Relaxed structures from a DFT study of amorphous MoSi2; melt-quenched

They can include metastable forms, forms that only their symmetry keeps from distorting, and reference structures, such as a clean host or a free molecule. Many lattices were held, and may come from another functional. Learned potentials proposed many of the starting structures, and made any amorphous part.

A cell of the glass (47 Mo and 94 Si atoms), relaxed in PBEsol with its volume free:
141
Lattice="12.6565 0 0 0 12.6565 0 0 0 12.6565" pbc="T T T"
Si 6.722 0.438 0.011
Mo 12.513 0.689 0.056
Si 3.769 2.261 0.118
Si 8.077 3.107 0.145
Mo 5.611 4.325 0.062
Si 11.3 5.572 0.166
Si 0.222 10.129 0.196
Si 11.492 2.996 0.318
Mo 10.407 10.976 0.313
Mo 4.431 11.899 0.417
Si 1.624 5.689 0.635
Si 2.741 7.778 0.569
Si 2.71 10.194 0.696
Si 9.365 6.885 0.784
Mo 6.981 7.963 0.95
Si 2.095 0.044 1.007
Si 4.69 6.431 1.437
Si 5.867 2.213 1.504
Si 1.55 2.442 1.547
Si 8.605 12.288 1.505
Mo 9.688 4.363 1.735
Si 7.392 5.567 1.657
Si 10.337 8.857 1.829
Si 12.625 7.301 1.85
Si 5.895 10.069 1.903
Mo 10.461 1.13 2.005
Mo 3.119 4.343 2.124
Mo 0.1 4.686 2.131
Si 11.985 11.778 2.077
Si 8.273 2.307 2.511
Mo 6.414 12.555 2.485
Mo 3.697 1.26 2.633
Si 5.571 4.392 2.63
Mo 1.78 8.847 2.642
Mo 8.29 10.133 2.775
Si 4.049 11.366 2.833
Mo 0.656 0.855 3.109
Si 11.219 3.068 3.227
Si 1.891 6.297 3.186
Mo 8.868 7.065 3.182
Si 11.141 6.138 3.394
Si 4.069 8.475 3.36
Si 12.199 9.867 3.391
Si 9.954 11.858 3.534
Mo 5.983 6.983 3.598
Si 1.737 11.294 3.718
Si 1.269 3.329 3.861
Mo 6.205 2.373 4.011
Si 10.095 8.972 4.169
Si 3.789 3.137 4.273
Si 8.846 4.617 4.284
Si 4.018 5.64 4.43
Mo 5.677 10.26 4.47
Si 4.991 0.189 4.62
Si 8.129 0.976 4.592
Si 0.208 7.839 4.572
Si 7.585 8.619 4.695
Si 2.535 0.78 4.888
Mo 10.593 1.27 4.936
Si 6.389 4.903 4.908
Si 7.881 11.299 4.993
Mo 0.269 5.381 5.143
Si 12.469 12.307 5.17
Si 3.336 10.054 5.272
Si 11.375 3.576 5.534
Si 2.257 6.799 5.653
Si 10.53 5.923 5.925
Mo 11.664 9.722 5.938
Mo 0.698 2.033 5.955
Si 5.541 7.774 5.965
Si 7.152 2.813 6.11
Mo 7.959 6.608 6.096
Si 10.393 11.8 6.289
Si 1.3 9.108 6.391
Mo 4.664 3.803 6.481
Mo 6.515 0.18 6.575
Si 9.643 8.384 6.565
Mo 1.708 11.574 6.552
Mo 9.316 3.877 6.781
Si 1.829 4.375 6.881
Si 8.888 1.252 6.97
Si 5.398 10.077 7.101
Si 2.744 2.239 7.221
Si 4.105 12.112 7.208
Mo 3.363 8.311 7.329
Si 11.359 2.054 7.451
Si 6.481 5.15 7.476
Si 3.802 5.828 7.471
Si 12.516 6.042 7.508
Si 8.439 11.544 7.536
Si 11.727 8.381 8.048
Si 4.806 1.647 8.145
Si 0.382 0.478 8.159
Si 12.164 10.866 8.198
Si 8.059 7.709 8.356
Mo 6.93 2.785 8.457
Mo 10.147 6.332 8.486
Si 11.217 4.124 8.712
Si 1.31 7.704 8.659
Mo 9.691 9.683 8.714
Mo 10.453 0.065 8.759
Si 7.091 10.114 8.903
Si 2.365 10.451 8.881
Mo 2.727 0.452 9.024
Mo 0.803 2.945 9.001
Si 6.759 0.237 9.069
Si 9.435 2.419 9.078
Si 8.39 4.729 9.102
Si 2.282 4.894 9.299
Si 5.963 6.968 9.436
Si 3.548 7.088 9.516
Mo 4.929 4.69 9.556
Mo 4.787 9.277 9.57
Si 11.817 7.032 10.244
Mo 0.132 9.403 10.205
Si 3.121 2.765 10.253
Si 11.481 1.87 10.53
Si 4.174 11.747 10.455
Si 12.473 4.615 10.701
Mo 7.453 8.422 10.704
Si 9.092 11.623 10.657
Si 1.237 1.24 10.819
Mo 8.171 1.377 10.819
Mo 5.229 1.566 10.785
Si 6.911 3.552 10.789
Si 11.76 11.727 10.807
Si 9.423 6.753 10.944
Mo 9.952 4.152 11.025
Mo 1.552 6.669 11.025
Mo 6.535 11.346 10.958
Si 2.674 8.991 11.061
Si 9.896 9.286 11.136
Mo 1.783 11.39 11.312
Si 3.478 4.904 11.676
Mo 4.705 7.184 11.708
Si 7.05 6.193 11.803
Mo 1.444 3.529 12.099
Si 5.365 9.551 12.197
Si 9.926 0.742 12.338
Mo 11.536 8.05 12.428
Si 8.003 10.096 12.619

A cell of the glass (47 Mo and 94 Si atoms), relaxed in PBEsol with its volume free:
141
Lattice="12.673 0 0 0 12.673 0 0 0 12.673" pbc="T T T"
Mo 4.264 1.465 0.03
Si 4.154 5.911 0.278
Mo 3.688 10.953 0.277
Si 0.551 6.842 0.513
Mo 0.411 4.461 0.601
Si 11.523 11.131 0.744
Mo 8.882 6.548 0.799
Si 7.732 11.218 0.847
Si 2.425 2.887 0.851
Si 7.318 8.534 0.861
Si 6.49 6.119 1.03
Mo 9.668 9.568 1
Mo 1.622 0.498 1.082
Si 5.44 3.39 1.131
Si 8.727 4.051 1.237
Mo 1.731 8.871 1.221
Mo 4.814 8.321 1.506
Si 11.799 8.401 1.611
Si 5.916 0.893 1.673
Si 8.89 1.263 1.721
Si 5.532 10.775 1.921
Si 11.253 5.947 1.987
Si 11.075 3.248 2.054
Mo 11.389 0.681 2.157
Si 0.765 11.094 2.332
Si 0.614 2.383 2.489
Si 2.677 6.982 2.522
Si 9.581 11.725 2.484
Si 2.415 4.492 2.613
Mo 4.828 5.277 2.623
Si 3.437 12.341 2.597
Si 9.413 7.862 2.768
Si 3.331 9.829 2.795
Mo 3.794 2.215 3.005
Mo 7.163 2.613 2.998
Si 8.038 9.749 3.172
Mo 7.196 12.075 3.18
Mo 6.916 7.53 3.261
Si 7.242 5.143 3.423
Si 0.564 8.586 3.543
Mo 11.096 10.02 3.51
Mo 9.69 4.573 3.561
Mo 0.173 4.731 3.601
Mo 1.304 0.402 3.92
Si 4.575 7.657 3.94
Si 9.362 2.136 4.037
Mo 11.194 7.134 4.193
Si 5.509 0.89 4.277
Si 11.631 12.597 4.587
Mo 11.769 2.493 4.716
Si 1.802 2.924 4.676
Si 5.577 11.031 4.696
Si 4.457 3.798 4.77
Mo 2.902 6.07 4.848
Si 8.708 6.647 4.762
Si 0.468 10.827 4.839
Mo 3.053 11.029 4.894
Si 8.818 11.176 5.094
Si 0.599 6.686 5.248
Si 2.284 8.653 5.233
Si 7.07 3.636 5.279
Si 3.239 0.963 5.418
Si 9.954 8.878 5.43
Mo 5.664 5.899 5.495
Si 6.552 8.635 5.515
Si 11.247 4.972 5.614
Mo 7.559 1.21 5.667
Si 10.029 0.953 6.008
Mo 9.394 3.474 6.512
Si 4.501 9.87 6.507
Mo 10.999 10.993 6.502
Mo 1.15 4.526 6.598
Si 5.383 2.272 6.688
Si 7.799 5.397 6.658
Mo 1.258 1.654 6.914
Mo 4.998 12.468 6.873
Mo 9.855 6.642 7.03
Si 7.465 11.801 7.013
Si 3.717 4.258 7.052
Si 3.747 6.834 7.124
Si 11.609 8.411 7.09
Mo 8.323 9.428 7.077
Si 0.817 10.116 7.066
Si 2.336 11.998 7.202
Si 11.824 3.035 7.276
Mo 1.376 7.67 7.368
Si 12.015 0.274 7.554
Si 12.164 5.964 7.811
Mo 5.61 8.156 7.847
Si 7.548 2.717 7.981
Si 5.871 5.656 8.048
Mo 9.17 0.785 8.3
Si 3.683 1.345 8.413
Si 3.024 9.237 8.422
Si 7.9 7.422 8.516
Si 5.762 10.668 8.488
Si 9.038 10.965 8.764
Si 6.538 0.696 8.855
Si 1.589 3.074 8.902
Si 9.986 3.169 8.929
Si 1.611 5.494 8.916
Mo 5.299 3.388 8.952
Mo 8.194 4.936 9.096
Si 11.625 10.603 9.055
Si 1.468 0.553 9.334
Si 0.081 8.425 9.338
Mo 10.165 8.532 9.412
Mo 11.973 1.808 9.509
Si 10.366 6.008 9.452
Mo 3.388 11.535 9.466
Mo 3.047 7.185 9.888
Mo 7.276 9.418 10.017
Si 4.731 9.17 10.093
Si 1.136 10.597 10.147
Si 4.443 5.294 10.244
Si 10.707 12.435 10.18
Si 8.808 1.404 10.723
Si 3.681 3.06 10.844
Si 12.194 3.936 10.805
Mo 12.422 6.408 10.751
Si 5.88 1.921 10.86
Si 8.396 7.139 10.901
Si 7.44 11.701 11.047
Si 6.601 4.416 11.121
Si 8.936 3.891 11.209
Si 5.067 12.269 11.177
Mo 1.382 2.359 11.311
Si 9.428 10.087 11.269
Si 2.63 0.147 11.446
Mo 5.942 6.931 11.44
Si 1.306 8.367 11.409
Si 2.258 5.148 11.638
Si 10.556 7.897 11.93
Si 3.573 8.4 12.093
Si 5.934 10.041 12.171
Si 12.184 0.711 12.32
Si 10.748 5.257 12.344
Mo 10.651 2.625 12.376
Mo 9.618 12.447 12.419
Si 1.025 10.925 12.507
Mo 7.473 2.391 12.626

A cell of the glass (47 Mo and 94 Si atoms), relaxed in PBEsol with its volume free:
141
Lattice="12.6822 0 0 0 12.6822 0 0 0 12.6822" pbc="T T T"
Mo 9.05 10.269 0.007
Mo 2.735 3.724 0.159
Mo 2.865 8.133 0.188
Mo 10.977 8.204 0.243
Si 1.751 10.414 0.256
Si 4.221 12.614 0.37
Si 8.445 7.872 0.565
Si 0.392 2.663 0.658
Si 4.759 4.834 0.853
Mo 10.651 1.661 1.014
Mo 6.396 11.425 1.048
Si 8.626 12.678 0.964
Si 10.88 11.756 1.12
Si 4.517 2.374 1.307
Si 12.265 4.893 1.337
Mo 9.481 4.565 1.416
Si 2.605 5.951 1.395
Si 5.179 9.168 1.543
Si 12.423 9.726 1.54
Mo 2.315 1.202 1.9
Mo 6.533 3.695 1.928
Si 8.431 2.32 2.041
Mo 3.491 10.858 2.119
Mo 5.23 6.74 2.226
Si 10.687 6.749 2.176
Mo 0.512 7.301 2.18
Si 12.512 0.694 2.316
Si 9.979 9.591 2.281
Si 6.299 1.009 2.4
Si 7.682 6.019 2.507
Si 2.699 8.505 2.609
Si 1.258 11.555 2.618
Mo 7.509 8.903 2.694
Si 2.594 3.597 2.752
Si 8.029 11.301 3.008
Si 10.394 2.675 3.305
Mo 0.121 2.985 3.28
Si 5.693 11.032 3.486
Mo 11.619 11.264 3.568
Si 3.662 0.021 3.703
Mo 9.134 0.668 3.739
Si 10.768 4.852 3.732
Si 3.318 6.104 3.699
Si 0.541 5.489 3.773
Si 0.038 9.061 3.903
Mo 4.493 2.313 4.009
Si 9.069 7.516 4.031
Si 5.722 4.598 4.083
Mo 4.646 8.881 4.12
Mo 8.393 3.95 4.155
Si 11.519 0.955 4.638
Si 1.917 1.827 4.562
Si 7.062 1.835 4.602
Si 2.708 10.337 4.581
Mo 11.438 7.043 4.754
Si 6.688 7.719 4.858
Mo 1.85 7.669 4.954
Si 8.058 9.657 5.143
Si 0.748 11.865 5.225
Mo 2.211 4.486 5.301
Si 9.713 11.548 5.335
Si 10.598 9.303 5.439
Mo 7.198 11.971 5.508
Mo 4.756 6.403 5.628
Si 12.651 3.307 5.801
Si 7.419 5.621 5.755
Si 4.77 11.045 5.779
Si 5.303 0.92 5.924
Si 9.96 5.227 6.003
Mo 2.942 0.19 6.064
Si 0.414 5.918 6.335
Si 8.778 3.033 6.429
Mo 6.225 3.507 6.437
Si 3.687 2.758 6.533
Mo 8.894 7.607 6.541
Si 3.779 8.794 6.526
Si 12.647 8.435 6.602
Mo 9.539 0.717 6.9
Mo 6.23 9.278 6.893
Mo 1.713 10.189 6.894
Mo 11.658 11.047 6.922
Si 11.918 1.167 6.962
Si 2.683 6.647 7.071
Si 7.176 1.243 7.293
Mo 1.383 2.345 7.702
Mo 10.997 3.455 7.739
Si 1.04 12.504 7.697
Si 5.496 5.39 7.82
Si 7.631 11.287 7.782
Mo 11.225 6.475 7.855
Si 2.371 4.536 8.017
Si 10.213 9.234 8.006
Mo 5.312 12.154 7.996
Mo 8.321 5.122 8.13
Si 6.788 7.353 8.289
Si 3.393 1.055 8.614
Si 9.886 11.646 8.57
Si 3.003 11.335 8.705
Si 6.846 3.126 8.908
Si 0.092 4.651 8.916
Si 2.351 8.872 8.884
Mo 12.52 8.945 8.993
Mo 4.326 3.353 9.08
Si 9.486 2.317 9.153
Mo 1.471 6.583 9.304
Si 9.251 7.264 9.281
Si 5.59 9.994 9.275
Si 12.29 11.38 9.346
Si 3.872 5.944 9.456
Mo 7.979 0.485 9.581
Mo 8.181 9.808 9.698
Si 10.351 4.794 9.813
Si 5.593 1.124 9.882
Si 12.324 2.445 9.857
Mo 1.207 0.425 10.097
Si 2.083 2.904 10.297
Si 7.833 5.008 10.425
Mo 11.511 6.877 10.561
Si 6.969 7.588 10.62
Si 10.454 9.207 10.655
Si 3.778 9.409 10.764
Si 9.859 11.813 10.917
Si 4.986 4.832 11.147
Si 0.877 8.697 11.222
Si 2.9 11.645 11.233
Mo 0.363 4.497 11.412
Si 7.251 11.646 11.372
Si 4.479 2.492 11.473
Si 2.562 5.951 11.539
Si 9.091 1.617 11.591
Mo 12.078 10.781 11.774
Si 12.136 0.559 11.945
Si 2.222 1.221 12.147
Si 10.753 3.633 12.115
Si 6.715 9.486 12.107
Si 9.714 6.069 12.155
Si 5.158 7.509 12.306
Mo 6.439 1.229 12.37
Si 7.744 3.436 12.429
Mo 7.049 5.807 12.509
Si 0.449 6.744 12.513
